Relaxed structures: amorphous SiO2/HfO2 with an oxide layer of 75% La and 25% Ge

Each slab has the added oxide between SiO2 below and HfO2 above. Learned potentials melted, quenched and relaxed it. DFT then relaxed only its middle, for up to 12 steps.

A slab (Ge2Hf24La6O109Si24), relaxed in r2SCAN:
165
Lattice="10.5 0 0 0 10.5 0 0 0 29" pbc="T T F"
O 4.816 9.271 5.022
O 5.303 1.534 5.148
O 2.946 6.941 5.245
O 7.318 10.379 5.233
O 1.127 8.597 5.336
O 5.71 4.229 5.449
Si 5.718 0.02 5.596
O 1.994 0.681 5.665
O 5.503 6.865 5.73
Si 4.252 7.87 5.738
O 0.053 6.23 5.812
O 7.854 5.862 5.948
Si 1.434 7.113 5.931
O 9.991 10.393 5.939
Si 5.011 2.874 6.03
O 3.381 3.003 5.996
O 0.699 2.908 6.106
Si 8.499 0.38 6.245
O 8.59 2.023 6.223
Si 6.28 5.552 6.236
Si 1.025 9.971 6.164
Si 2.096 2.129 6.421
Si 9.253 5.872 6.78
Si 9.8 2.844 6.953
O 5.594 0.103 7.219
O 3.852 8.416 7.205
O 9.397 4.352 7.319
O 5.571 2.79 7.575
O 1.685 7.072 7.55
O 1.512 9.627 7.695
O 8.112 10.235 7.688
O 6.005 5.307 7.837
O 2.183 1.842 8.026
O 9.069 6.907 8.044
Si 2.499 8.381 8.086
O 10.091 1.973 8.289
Si 6.66 10.375 8.401
Si 5.738 3.947 8.714
Si 1.026 1.714 9.145
O 6.26 8.973 9.055
O 6.563 1.063 9.475
O 4.33 3.832 9.563
O 6.968 3.821 9.745
Si 9.246 7.204 9.665
O 2.515 8.635 9.692
O 10.401 8.323 9.828
O 0.747 0.328 9.925
O 1.888 2.571 10.281
Si 1.094 9.284 10.329
O 9.81 5.861 10.45
O 7.972 7.798 10.491
Si 6.445 8.471 10.59
Si 3.473 2.955 10.657
O 9.372 3.074 10.693
Si 5.971 1.014 10.994
O 4.43 1.624 11.009
Si 7.747 3.318 11.067
O 5.342 7.493 11.102
Si 9.733 4.548 11.416
O 6.154 9.952 11.435
O 6.955 2.09 11.757
O 1.312 9.309 11.902
O 3.21 3.869 11.955
O 8.198 4.551 12.071
O 2.104 6.362 12.112
O 0.531 4.34 12.342
La 3.578 8.152 12.447
Si 2.122 4.864 12.69
La 0.258 1.071 13.042
La 0.118 7.603 13.41
O 9.43 9.657 13.601
O 2.156 1.273 13.853
O 4.689 6.873 13.979
O 7.323 8.168 13.992
O 7.043 0.297 14.219
O 2.422 4.736 14.257
O 2.051 8.036 14.391
Si 8.043 9.576 14.489
O 9.811 6.134 14.842
O 9.662 2.018 14.897
Ge 6.118 7.271 14.907
O 6.918 5.75 15.228
La 3.092 2.646 15.377
La 3.101 6.654 15.822
Ge 8.534 5.773 15.928
La 6.997 1.692 15.985
O 8.422 9.454 16.065
Si 9.984 2.864 16.212
O 5.162 3.142 16.159
O 5.242 8.034 16.231
O 8.713 3.998 16.303
O 1.013 3.363 16.369
O 8.474 6.67 17.392
O 9.57 2.143 17.622
O 6.141 0.232 17.673
O 3.234 5.088 17.81
O 0.228 7.649 17.845
O 3.237 2.542 17.921
O 3.195 7.766 17.902
Hf 8.89 8.752 17.949
O 3.219 10.279 18.015
O 6.844 2.608 18.145
O 10.452 10.158 18.066
Hf 5.037 9.008 18.154
Hf 5.052 3.7 18.288
O 10.313 4.737 18.299
O 6.667 5.064 18.293
Hf 1.632 3.819 18.372
O 6.926 8.381 18.396
Hf 1.616 8.989 18.534
Hf 8.418 3.854 18.584
Hf 3.25 1.138 19.504
Hf 6.695 1.05 19.511
Hf 10.122 1.069 19.517
O 1.342 2.248 19.543
Hf 10.39 6.4 19.542
Hf 6.992 6.671 19.523
Hf 3.357 6.374 19.567
O 5.056 7.472 19.626
O 4.976 2.248 19.729
O 8.435 10.304 19.738
O 8.845 7.654 19.77
O 8.568 2.373 19.938
O 4.736 4.882 19.991
O 1.658 5.025 20.003
O 1.616 7.56 19.961
O 5.022 10.22 19.973
O 8.542 5.185 20.073
O 1.548 10.312 20.065
O 3.275 0.928 21.656
O 6.771 0.924 21.658
O 10.276 0.923 21.662
O 3.277 6.178 21.664
O 6.773 6.174 21.667
O 10.272 6.174 21.666
O 6.771 3.65 21.858
O 10.276 3.647 21.857
O 3.27 3.651 21.859
O 3.271 8.902 21.861
O 6.774 8.897 21.857
O 10.272 8.898 21.853
Hf 8.525 4.764 22.149
Hf 1.521 10.014 22.143
Hf 5.024 10.012 22.144
Hf 8.522 10.013 22.143
Hf 1.523 4.762 22.151
Hf 5.022 4.764 22.151
Hf 3.272 2.175 23.244
Hf 6.771 2.177 23.241
Hf 10.273 2.177 23.244
Hf 3.272 7.428 23.248
Hf 6.774 7.426 23.248
Hf 10.273 7.43 23.246
O 1.53 0.882 23.616
O 5.024 0.882 23.616
O 8.516 0.885 23.614
O 1.529 6.134 23.62
O 5.023 6.131 23.626
O 8.525 6.134 23.622
O 1.521 3.322 23.677
O 5.019 3.322 23.672
O 8.524 3.324 23.669
O 1.518 8.575 23.671
O 5.024 8.572 23.67
O 8.524 8.575 23.67

A slab (Ge2Hf24La6O109Si24), relaxed in r2SCAN:
165
Lattice="10.5 0 0 0 10.5 0 0 0 29" pbc="T T F"
O 3.835 1.949 5.009
O 5.42 7.312 5.008
O 4.566 9.791 5.091
O 7.179 9.641 5.17
O 4.214 4.76 5.256
O 2.009 0.063 5.443
O 2.869 7.014 5.547
O 0.617 8.298 5.5
O 9.753 10.49 5.501
O 0.619 5.64 5.635
Si 5.799 8.831 5.574
Si 3.579 0.453 5.652
Si 4.319 6.324 5.751
O 7.817 1.751 5.859
Si 3.627 3.347 5.855
Si 8.202 0.136 5.981
O 2.006 3.444 6.033
Si 0.658 9.84 5.997
O 9.778 3.491 6.143
Si 1.352 7.005 6.096
Si 0.667 4.243 6.465
Si 8.435 2.931 6.843
O 3.978 0.544 7.23
O 5.976 8.555 7.167
O 4.425 3.103 7.251
O 7.401 4.099 7.366
O 4.625 6.351 7.354
O 0.725 9.852 7.606
O 8.092 10.269 7.576
O 1.272 7.04 7.729
Si 4.677 1.736 8.089
O 0.771 4.534 8.064
O 8.822 2.155 8.21
Si 5.634 7.336 8.18
O 6.238 1.427 8.413
Si 7.788 0.97 8.624
O 6.863 6.361 8.63
Si 7.118 4.748 8.87
Si 1.118 5.904 8.894
Si 1.049 9.799 9.151
O 4.872 8.09 9.383
O 2.174 8.663 9.424
O 1.729 0.722 9.484
O 4.046 1.881 9.594
O 6.058 3.963 9.738
O 8.503 4.801 9.743
O 2.456 5.72 9.801
O 10.492 6.362 9.958
O 10.26 9.655 10.107
O 8.138 0.667 10.175
Si 3.585 8.594 10.173
Si 2.972 1.017 10.438
Si 9.117 5.935 10.693
O 8.179 7.278 10.823
O 3.783 10.099 10.8
Si 9.41 0.158 11.078
Si 2.947 5.945 11.343
O 3.445 7.563 11.426
O 2.482 1.941 11.665
O 10.346 1.27 11.791
La 5.337 3.103 11.771
O 4.077 4.978 11.826
O 9.279 5.306 12.203
Ge 7.739 8.274 12.169
O 8.681 9.82 12.271
O 1.674 6.006 12.365
Si 1.281 1.261 12.66
O 6.192 8.699 12.696
O 1.773 10.245 12.775
O 4.678 0.836 13.19
La 3.675 9.177 13.338
O 6.751 2.967 13.46
O 8.697 7.663 13.566
Ge 9.195 5.985 13.809
Si 1.693 6.439 13.921
O 1.186 2.044 14.053
O 1.649 8.015 14.269
O 0.285 5.886 14.598
Si 4.715 1.189 14.739
O 3.017 5.909 14.657
La 7.925 9.901 14.856
O 8.139 5.444 15.045
O 4.373 2.677 15.2
O 3.642 0.145 15.527
La 6.886 3.376 15.545
O 6.032 0.64 15.554
O 6.175 8.39 15.58
O 5.755 5.477 16.018
La 2.179 2.363 16.094
O 8.565 1.138 16.342
O 8.795 8.188 16.282
Hf 3.958 6.053 16.403
La 0.561 8.071 16.417
Hf 7.26 6.837 16.564
O 3.495 8.078 16.676
Hf 5.059 9.57 16.748
O 3.001 4.383 16.884
O 8.076 5.441 17.839
O 6.49 2.628 18.012
O 5.977 7.327 18.036
O 6.693 10.042 18.02
O 1.233 6.691 18.143
O 1.38 9.488 18.146
Hf 7.92 1.185 18.175
O 1.231 2.977 18.236
O 3.727 6.202 18.543
O 4.192 9.816 18.574
O 8.85 3.007 18.819
Hf 2.946 8.155 18.755
O 3.853 2.439 18.945
Hf 2.911 4.206 18.904
Si 8.317 4.518 19.118
O 9.554 0.759 19.348
O 9.688 8.172 19.63
Hf 0.197 2.681 19.844
Hf 5.554 2.814 19.785
Hf 5.46 6.428 19.84
Hf 0.347 9.839 19.845
Hf 0.242 6.58 19.889
Hf 5.801 9.563 19.867
O 9.597 4.933 20.001
O 4.55 4.573 20.128
O 7.017 4.558 20.135
O 6.619 1.015 20.265
O 4.343 8.029 20.263
O 1.401 1.091 20.39
O 1.567 4.511 20.362
O 6.888 7.992 20.395
O 1.679 8.085 20.393
O 0.436 2.806 22.001
O 5.681 2.822 21.999
O 0.44 6.309 22.002
O 5.684 6.312 22
O 0.433 9.815 21.995
O 5.683 9.81 21.992
O 2.96 2.816 22.199
O 8.21 2.816 22.194
O 2.963 6.313 22.195
O 8.215 6.31 22.189
O 2.96 9.815 22.187
O 8.207 9.811 22.199
Hf 1.845 1.064 22.481
Hf 7.097 1.064 22.481
Hf 1.847 4.564 22.487
Hf 7.094 4.564 22.484
Hf 1.847 8.065 22.479
Hf 7.096 8.059 22.481
Hf 4.431 2.816 23.585
Hf 9.681 2.811 23.583
Hf 4.432 6.315 23.585
Hf 9.68 6.31 23.582
Hf 4.431 9.814 23.576
Hf 9.683 9.811 23.58
O 5.723 1.066 23.948
O 0.474 8.066 23.949
O 0.474 1.059 23.955
O 3.284 1.062 24.006
O 8.534 1.065 24.008
O 0.474 4.56 23.957
O 3.283 4.567 24.016
O 5.725 4.567 23.959
O 8.533 4.564 24.011
O 3.284 8.068 24.006
O 5.724 8.065 23.952
O 8.534 8.057 24.008

A slab (Ge2Hf24La6O109Si24), relaxed in r2SCAN:
165
Lattice="10.5 0 0 0 10.5 0 0 0 29" pbc="T T F"
O 3.696 0.195 5.154
O 1.957 2.213 5.192
O 0.95 10.071 5.241
O 6.264 9.827 5.354
O 7.103 7.134 5.527
O 8.821 9.131 5.537
Si 2.177 0.62 5.614
O 6.562 4.452 5.622
O 9.173 5.46 5.618
O 1.336 4.87 5.708
O 0.394 7.495 5.869
Si 5.102 0.3 6.01
O 3.919 3.954 5.966
Si 7.304 8.705 5.982
Si 10.387 9.056 6.025
O 5.554 1.892 6.13
Si 2.313 3.588 6.058
Si 7.601 5.665 6.064
Si 0.138 5.901 6.219
Si 5.445 3.518 6.424
O 2.238 0.575 7.223
O 4.855 10.169 7.495
O 2.057 3.175 7.606
O 6.982 8.707 7.596
O 10.259 9.547 7.568
O 7.612 5.646 7.687
O 0.058 5.784 7.833
O 5.776 3.847 8.014
Si 1.889 1.726 8.29
O 4.657 7.613 8.4
Si 5.565 8.991 8.36
O 0.335 1.472 8.686
Si 6.919 4.729 8.818
O 2.908 5.652 8.813
Si 10.296 10.442 8.896
Si 1.333 6.228 8.988
O 1.688 7.825 9.096
Si 4.323 6.355 9.354
O 8.752 10.385 9.427
O 5.792 5.678 9.529
O 2.88 1.775 9.553
O 6.193 9.418 9.805
O 7.331 3.625 9.964
O 3.449 9.813 10.014
O 0.775 9.968 10.067
Si 2.034 8.955 10.254
Si 7.727 9.524 10.334
O 5.382 1.506 10.39
O 0.719 5.778 10.413
Si 3.815 0.865 10.543
O 8.257 8.012 10.666
O 4.016 6.833 10.871
Si 6.299 2.746 10.966
O 5.239 3.75 11.673
O 1.88 8.455 11.748
O 7.671 10.26 11.767
Si 0.248 5.452 11.932
O 3.299 1.023 12.037
O 6.448 6.496 11.95
Si 7.955 7.087 11.963
O 0.123 3.854 12.115
O 9.115 5.949 12.093
O 7.353 2.287 12.158
Si 4.89 6.929 12.228
Si 8.061 0.933 12.787
La 1.518 2.123 12.96
O 4.696 8.326 12.966
O 9.604 1.305 13.143
O 1.05 6.056 13.206
Ge 4.809 4.149 13.312
O 4.251 5.841 13.294
O 7.929 7.957 13.343
O 3.365 3.393 13.88
La 2.092 8.216 13.883
La 8.926 3.83 14.008
O 7.468 0.526 14.229
O 6.275 4.319 14.281
O 10.291 8.594 14.462
La 6.009 9.255 14.621
O 0.635 3.336 14.819
Ge 8.933 7.571 14.774
O 8.316 5.963 15.201
O 4.092 10.262 15.182
O 1.565 0.284 15.433
La 2.12 4.832 15.445
La 9.641 0.358 15.545
O 8.513 2.7 15.922
O 5.115 7.266 15.928
Hf 6.115 5.492 15.968
O 1.492 7.107 15.985
O 8.091 8.588 15.954
Si 2.961 0.117 16.225
O 4.462 4.38 16.343
O 3.397 1.285 17.338
O 2.905 9.347 17.348
O 6.65 4.185 17.523
O 9.716 1.256 17.696
O 10.067 9.216 17.66
O 6.424 9.308 17.727
O 6.449 1.672 17.77
Hf 4.807 2.968 17.814
O 6.621 6.714 17.771
O 9.88 6.715 17.752
Hf 1.204 7.901 17.771
Hf 8.335 2.785 17.88
O 3.104 6.767 17.905
Hf 4.813 7.986 17.929
O 2.591 3.74 18.026
Hf 8.262 8.155 17.992
O 10.382 3.77 18.052
Si 1.231 3.27 18.809
Hf 3.052 0.238 19.225
Hf 6.457 0.27 19.227
Hf 9.992 0.118 19.259
O 4.806 4.337 19.324
Hf 6.606 5.426 19.321
Hf 9.973 5.507 19.329
O 8.301 4.324 19.4
Hf 3.07 5.47 19.364
O 4.626 9.56 19.383
O 8.234 9.581 19.446
O 1.343 9.697 19.406
O 1.287 1.81 19.54
O 1.222 6.88 19.633
O 8.211 1.607 19.728
O 4.659 1.664 19.67
O 4.853 6.861 19.713
O 8.252 6.872 19.748
O 1.27 4.413 19.971
O 2.997 0.532 21.382
O 6.502 0.532 21.382
O 10 0.532 21.383
O 3.005 5.783 21.382
O 6.506 5.782 21.378
O 10.002 5.781 21.381
O 3.006 3.059 21.582
O 6.507 3.061 21.579
O 10.005 3.06 21.58
O 3.005 8.311 21.576
O 6.503 8.31 21.573
O 10.005 8.309 21.576
Hf 1.254 1.948 21.867
Hf 4.757 1.95 21.866
Hf 8.255 1.947 21.868
Hf 1.255 7.199 21.863
Hf 4.754 7.198 21.861
Hf 8.254 7.198 21.861
Hf 3.006 4.534 22.968
Hf 6.507 4.537 22.966
Hf 10.005 4.534 22.968
Hf 3.003 9.785 22.966
Hf 6.503 9.782 22.965
Hf 10.002 9.784 22.966
O 1.252 0.579 23.34
O 4.751 0.581 23.338
O 8.252 0.581 23.343
O 1.255 5.829 23.337
O 4.757 5.83 23.335
O 8.254 5.833 23.339
O 1.254 3.388 23.396
O 4.758 3.39 23.393
O 8.255 3.391 23.393
O 1.253 8.639 23.388
O 4.754 8.638 23.389
O 8.252 8.639 23.385

A slab (Ge2Hf24La6O109Si24), relaxed in r2SCAN:
165
Lattice="10.5 0 0 0 10.5 0 0 0 30" pbc="T T F"
O 6.327 1.685 5.548
O 8.274 3.358 5.467
O 5.627 4.313 5.782
O 10.084 5.055 5.876
O 4.597 10.316 5.908
O 1.891 0.118 6.007
Si 6.782 3.162 6.039
O 0.167 2.249 6.181
Si 9.652 3.538 6.323
O 1.067 7.062 6.329
O 9.02 7.674 6.348
O 9.786 10.264 6.308
O 7.184 9.766 6.41
Si 5.993 0.391 6.476
O 3.271 8.268 6.548
O 3.303 5.57 6.623
Si 3.222 9.884 6.628
Si 0.534 0.724 6.71
Si 10.114 6.482 6.686
Si 8.67 9.215 6.839
Si 4.653 4.762 7.048
Si 2.508 6.942 7.04
O 6.888 3.154 7.667
O 4.352 3.371 7.884
O 9.363 3.619 7.906
O 5.704 0.952 8
O 5.41 5.811 8.014
O 3.261 10.345 8.18
O 0.81 0.624 8.34
O 9.987 6.098 8.278
Si 5.638 2.513 8.473
O 8.748 9.251 8.46
O 2.224 7.022 8.633
Si 9.175 4.836 8.945
O 6.569 7.898 8.958
Si 2.168 0.381 9.23
O 7.698 5.417 9.209
Si 6.348 6.304 9.214
Si 7.932 8.548 9.652
Si 2.069 7.895 10.005
O 1.744 9.491 10.009
O 2.612 1.61 10.128
O 5.801 2.588 10.075
O 9.823 4.95 10.453
O 8.848 7.498 10.46
O 5.656 6.212 10.685
O 3.545 7.851 10.664
O 7.384 9.625 10.713
O 0.944 7.127 10.863
Si 9.96 6.477 11.138
Si 4.68 7.175 11.539
Si 2.687 1.899 11.714
Si 5.639 2.242 11.68
O 5.644 0.607 11.89
Si 6.496 9.753 12.041
O 4.083 2.624 12.056
O 1.472 2.88 12.175
O 5.516 8.407 12.296
O 2.453 0.497 12.497
O 6.674 2.989 12.636
O 3.951 6.235 12.624
O 9.749 6.456 12.713
O 7.495 9.803 13.307
Si 1.29 3.211 13.749
Si 3.235 5.769 14.008
Si 2.199 0.36 14.105
O 2.33 4.421 14.113
O 10.366 3.642 14.3
La 8.02 3.641 14.393
O 2.322 6.977 14.545
La 10.38 7.811 14.494
O 1.79 1.898 14.615
O 0.922 9.996 14.55
O 3.562 10.398 14.799
Si 7.646 10.321 14.868
O 8.231 1.349 15.003
O 4.544 5.534 14.95
La 4.666 8.251 15.128
O 8.954 5.94 15.404
O 8.816 9.404 15.526
O 6.175 10.148 15.512
O 6.821 4.839 16.306
La 10.213 0.741 16.409
La 0.943 4.982 16.497
Ge 7.745 6.304 16.602
Hf 4.815 4.514 16.74
O 6.467 7.542 16.699
La 4.584 0.811 16.834
O 0.212 7.27 16.849
O 3.303 3.193 16.934
O 3.463 8.793 16.974
O 5.963 2.647 17.11
O 10.47 2.93 17.143
O 3.251 5.931 17.23
Ge 3.226 7.488 18.092
O 8.337 6.707 18.247
O 0.581 9.951 18.318
O 5.561 9.891 18.478
O 8.507 1.586 18.629
Hf 10.2 8.073 18.588
O 8.441 9.256 18.724
O 8.41 4.092 18.836
O 1.346 4.504 18.806
O 4.996 4.46 18.766
Hf 6.678 8.191 18.817
Hf 6.752 2.85 19.019
Hf 3.047 3.189 18.991
O 4.755 7.32 18.975
O 1.732 7.484 19.031
O 1.637 1.833 19.218
O 4.46 1.763 19.229
Hf 10.148 2.873 19.174
O 10.103 6.684 20.143
Hf 1.236 0.06 20.194
Hf 8.447 0.183 20.218
Hf 5.048 0.132 20.282
Hf 8.417 5.492 20.274
O 6.769 6.715 20.305
O 6.737 1.388 20.42
Hf 4.924 5.731 20.4
Hf 1.475 5.799 20.406
O 10.109 1.358 20.563
O 3.15 9.882 20.581
O 6.659 4.153 20.734
O 6.674 9.328 20.719
O 10.186 9.31 20.721
O 3.196 4.106 20.753
O 10.152 4.186 20.781
O 3.211 6.604 20.851
O 1.424 0.032 22.402
O 4.925 0.036 22.403
O 8.415 0.036 22.403
O 1.424 5.283 22.407
O 4.925 5.287 22.408
O 8.416 5.288 22.409
O 1.427 2.757 22.597
O 4.929 2.759 22.603
O 8.426 2.76 22.601
O 1.426 8.006 22.599
O 4.926 8.009 22.603
O 8.425 8.009 22.601
Hf 3.177 3.873 22.889
Hf 6.676 3.877 22.892
Hf 10.177 3.872 22.889
Hf 3.178 9.121 22.886
Hf 6.676 9.126 22.889
Hf 10.177 9.121 22.885
Hf 1.427 1.285 23.985
Hf 4.927 1.286 23.988
Hf 8.425 1.287 23.987
Hf 1.427 6.536 23.989
Hf 4.927 6.537 23.993
Hf 8.425 6.538 23.992
O 3.176 2.432 24.415
O 6.678 2.434 24.415
O 10.178 2.432 24.414
O 3.176 5.241 24.362
O 6.674 5.244 24.37
O 10.175 5.242 24.36
O 3.176 7.684 24.416
O 6.678 7.685 24.417
O 10.177 7.684 24.415
O 3.176 10.491 24.357
O 6.675 10.493 24.365
O 10.174 10.491 24.355

A slab (Ge2Hf24La6O109Si24), relaxed in r2SCAN:
165
Lattice="10.5 0 0 0 10.5 0 0 0 30" pbc="T T F"
O 10.432 10.447 5.297
O 2.629 0.649 5.397
O 0.204 5.222 5.395
O 7.85 9.579 5.42
O 2.8 4.302 5.514
O 0.784 2.546 5.575
O 5.471 4.987 5.626
O 8.093 5.905 5.586
O 9.876 7.841 5.748
O 6.049 7.687 5.779
O 5.212 10.276 5.794
Si 1.084 0.961 5.878
Si 1.238 4.073 5.976
Si 9.383 9.387 5.99
O 4.524 2.376 6.11
Si 6.55 6.152 6.093
Si 9.622 6.257 6.095
Si 4.257 4.004 6.209
Si 6.425 9.243 6.178
Si 4.026 0.804 6.266
O 1.032 0.646 7.466
O 1.184 4.244 7.588
O 9.28 9.691 7.595
O 6.723 6.075 7.687
O 9.85 6.064 7.714
O 3.598 0.367 7.799
O 4.113 4.438 7.767
O 6.734 9.429 7.78
Si 8.024 10.09 8.543
Si 2.177 0.593 8.588
O 7.815 1.216 8.634
Si 0.467 5.274 8.608
O 4.384 6.898 8.734
O 5.628 2.714 8.913
O 1.72 6.393 8.865
Si 5.914 6.383 9.017
Si 4.67 3.988 9.205
O 2.252 1.91 9.545
Si 3.138 6.187 9.566
Si 7.022 2.192 9.699
O 1.827 9.859 9.663
O 5.736 5.021 9.841
O 6.861 7.249 9.944
O 3.333 4.571 9.997
O 0.146 4.848 10.064
O 7.93 9.559 10.051
O 7.908 3.455 10.171
Si 6.981 8.523 10.87
O 3.406 6.837 11.027
O 6.688 1.343 11.09
Si 2.096 2.22 11.173
O 5.407 8.91 11.268
Si 1.575 9.759 11.286
O 0.767 3.014 11.564
Si 0.303 4.588 11.687
O 0.123 9.168 11.74
O 3.506 2.676 11.801
Si 8.002 3.991 11.769
O 1.824 0.745 11.866
Si 4.14 7.972 11.915
O 9.255 4.975 12.02
O 2.892 9.05 12.029
O 7.917 8.222 12.151
O 6.592 4.454 12.313
O 8.542 2.644 12.52
Si 7.565 1.396 12.557
O 8.531 0.108 12.682
O 1.324 5.233 12.73
Si 9.229 9.152 12.655
La 4.406 0.586 12.807
La 4.424 4.829 12.891
O 4.739 7.229 13.167
O 6.416 1.558 13.649
O 9.39 8.52 14.1
O 5.345 9.775 14.451
O 3.589 1.503 14.688
La 6.819 8.187 14.835
O 9.334 4.596 14.94
O 3.578 4.723 14.992
O 6.295 5.593 14.99
O 0.921 0.176 15.15
La 1.076 4.704 15.206
Ge 7.853 4.968 15.703
Ge 2.248 1.087 15.752
La 5.733 1.072 15.98
La 0.099 8.723 16.046
O 7.531 9.935 16.338
Hf 4.79 5.463 16.417
O 8.13 6.612 16.422
O 1.23 6.714 16.391
O 1.833 2.664 16.46
O 7.26 3.453 16.477
O 3.953 7.111 16.832
O 3.062 10.334 16.78
O 4.218 1.949 17.943
O 3.67 4.742 18
O 6.157 5.483 18.026
O 9.219 1.262 18.084
Hf 2.357 6.535 18.101
O 9.286 8.414 18.074
O 6.665 1.251 18.201
O 1.198 4.736 18.189
O 1.627 8.7 18.245
O 8.839 4.805 18.288
O 6.607 8.371 18.313
Si 2.538 10.113 18.327
Hf 7.974 2.933 18.369
Hf 7.86 10.068 18.366
O 1.651 1.007 18.521
Hf 2.535 3.037 18.455
Hf 7.851 6.664 18.488
O 3.873 9.935 19.256
O 3.961 6.784 19.56
Hf 5.212 1.63 19.669
O 6.434 3.284 19.682
Hf 10.33 4.81 19.721
Hf 5.084 4.966 19.737
Hf 5.174 8.354 19.704
Hf 10.439 1.235 19.759
Hf 10.489 8.38 19.754
O 9.287 2.982 19.97
O 1.275 6.649 19.976
O 9.268 6.653 19.982
O 9.188 10.057 20.01
O 1.265 3.025 20.131
O 3.908 3.208 20.114
O 6.383 10.234 20.167
O 6.568 6.628 20.273
O 1.184 10.014 20.33
O 5.289 8.432 21.699
O 0.141 4.895 21.807
O 5.282 5.08 21.801
O 0.091 1.323 21.885
O 0.081 8.251 21.878
O 2.602 8.386 21.922
O 5.414 1.42 21.98
O 2.679 4.924 21.982
O 2.619 1.268 22.068
Hf 1.779 3.131 22.209
Hf 1.573 6.586 22.228
Hf 6.606 10.081 22.215
O 7.874 4.624 22.271
Hf 1.491 10.082 22.292
Hf 6.815 6.451 22.399
O 7.85 8.476 22.442
O 7.925 0.992 22.867
Hf 4.089 8.359 23.337
Hf 6.726 2.929 23.358
Hf 9.453 4.81 23.456
Hf 4.209 5.059 23.491
Hf 9.511 8.151 23.493
Hf 4.141 1.172 23.589
Hf 9.686 1.472 23.588
O 0.45 3.135 23.735
O 3.365 3.136 23.66
O 0.259 6.562 23.797
O 2.946 6.676 23.826
O 5.438 6.888 23.773
O 5.384 9.895 23.785
O 8.319 6.502 23.916
O 2.835 10.019 23.898
O 10.357 10.047 23.941
O 8.537 3.082 24.297
O 5.897 4.415 24.277
O 5.667 1.863 24.597

A slab (Ge2Hf24La6O109Si24), relaxed in r2SCAN:
165
Lattice="10.5 0 0 0 10.5 0 0 0 29" pbc="T T F"
O 8.019 7.15 5.062
O 6.321 9.27 5.168
O 5.318 6.712 5.314
O 8.17 0.663 5.517
O 4.869 4.063 5.455
Si 6.573 7.713 5.64
O 5.598 1.404 5.689
O 0.346 6.641 5.709
O 3.066 2.214 5.867
Si 6.651 0.181 5.954
O 2.818 5.676 5.961
O 0.367 1.914 6.106
Si 4.449 5.534 6.055
Si 9.285 6.987 6.101
Si 4.62 2.615 6.187
O 8.524 3.012 6.287
Si 9.27 1.555 6.383
O 1.88 10.378 6.433
Si 1.857 1.486 6.664
Si 1.638 6.504 6.711
O 9.398 8.479 6.753
O 8.886 5.684 6.983
O 2.342 7.92 7.031
O 6.735 7.722 7.26
Si 8.494 4.187 7.399
O 4.791 5.529 7.65
O 6.513 10.289 7.552
O 9.37 0.597 7.706
Si 1.972 9.331 7.666
O 4.869 2.918 7.789
Si 9.541 9.507 8.009
O 7.057 4.287 8.1
O 1.124 5.967 8.178
O 2.27 1.735 8.252
O 9.59 3.572 8.427
Si 5.484 4.293 8.444
Si 6.81 8.898 8.37
O 0.569 9.319 8.502
O 3.149 9.835 8.658
O 8.361 9.099 8.992
Si 2.896 0.754 9.487
O 6.087 8.444 9.717
Si 1.194 6.064 9.809
Si 9.793 3.59 10.024
O 5.118 4.503 9.98
O 4.406 1.071 10.05
O 2.767 5.882 10.103
O 0.357 4.773 10.437
O 0.497 7.291 10.594
O 1.886 0.517 10.723
O 10.224 2.244 10.711
O 8.411 4.197 10.749
Si 3.7 4.74 10.779
O 6.566 2.261 10.985
O 2.917 3.375 10.958
Si 5.464 1.066 11.261
Si 6.66 8.584 11.277
La 0.027 9.531 11.376
O 8.241 8.427 11.569
O 6.166 10.134 11.562
Si 7.396 3.407 11.76
O 5.967 7.287 12.008
O 4.147 5.371 12.184
La 1.361 2.628 12.323
La 9.29 6.201 12.477
O 4.769 1.537 12.647
O 6.67 4.663 12.556
O 8.399 2.61 12.796
Si 5.513 5.935 12.793
O 0.266 0.545 13.157
O 10.375 8.066 13.427
O 0.226 4.633 13.652
Si 4.961 1.916 14.195
O 5.271 6.103 14.35
O 7.822 6.742 14.322
O 6.263 9.155 14.347
Ge 8.275 2.471 14.52
O 4.132 3.267 14.501
O 6.533 2.172 14.708
Ge 0.414 0.624 14.887
Si 7.277 8.092 15.014
Si 10.134 8.31 15.004
O 4.28 0.755 15.072
O 1.636 1.837 15.123
O 8.572 4.046 15.184
O 9.264 1.288 15.412
O 8.664 8.864 15.444
O 0.63 9.514 15.53
Hf 0.145 4.729 15.66
La 6.286 4.745 15.743
Hf 4.895 9.513 15.812
O 2.168 4.67 15.854
O 10.366 6.914 15.862
O 3.426 8.37 15.904
Hf 3.003 2.963 16.209
O 6.381 7.869 16.436
O 4.982 2.985 16.868
O 0.002 3.169 16.957
La 2.416 6.996 17.352
O 4.852 0.106 17.604
O 7.618 3.028 17.592
O 0.529 5.511 17.714
O 7.668 0.477 17.81
Hf 9.368 1.733 17.796
O 7.737 5.66 17.75
O 4.677 5.885 17.755
O 0.591 0.695 17.85
Hf 6.056 1.842 18.07
Hf 9.561 6.787 18.149
O 3.008 3.369 18.331
Hf 6.285 7.077 18.344
O 0.33 8.212 18.494
O 8.091 8.099 18.684
O 2.757 8.772 18.882
La 0.927 3.892 19.304
Hf 4.293 4.609 19.325
Hf 0.943 9.933 19.299
Hf 7.775 4.262 19.373
O 5.749 8.622 19.44
Hf 4.188 9.953 19.429
O 9.282 2.889 19.483
O 5.921 3.274 19.51
Hf 7.633 9.837 19.463
O 9.481 0.172 19.835
O 9.385 5.696 19.842
O 2.561 0.624 19.939
O 6.019 0.651 19.896
O 2.66 5.65 19.854
O 6.129 5.772 19.918
O 0.771 9.82 21.547
O 4.281 9.821 21.548
O 7.775 9.822 21.547
O 0.776 4.569 21.552
O 4.271 4.571 21.555
O 7.781 4.573 21.555
O 0.78 1.848 21.735
O 4.274 1.849 21.741
O 7.777 1.848 21.741
O 0.777 7.095 21.745
O 4.276 7.097 21.743
O 7.774 7.097 21.743
Hf 2.526 0.731 22.026
Hf 6.026 0.732 22.029
Hf 9.527 0.729 22.028
Hf 2.526 5.978 22.038
Hf 6.025 5.981 22.035
Hf 9.525 5.978 22.038
Hf 0.778 3.313 23.134
Hf 4.275 3.314 23.136
Hf 7.779 3.314 23.134
Hf 0.776 8.564 23.132
Hf 4.277 8.565 23.132
Hf 7.776 8.568 23.132
O 2.522 4.604 23.511
O 6.026 4.607 23.506
O 9.53 4.606 23.512
O 2.523 9.855 23.494
O 6.028 9.86 23.504
O 9.525 9.858 23.503
O 2.526 2.161 23.561
O 6.026 2.167 23.557
O 9.529 2.164 23.554
O 2.528 7.415 23.564
O 6.024 7.417 23.561
O 9.524 7.417 23.56
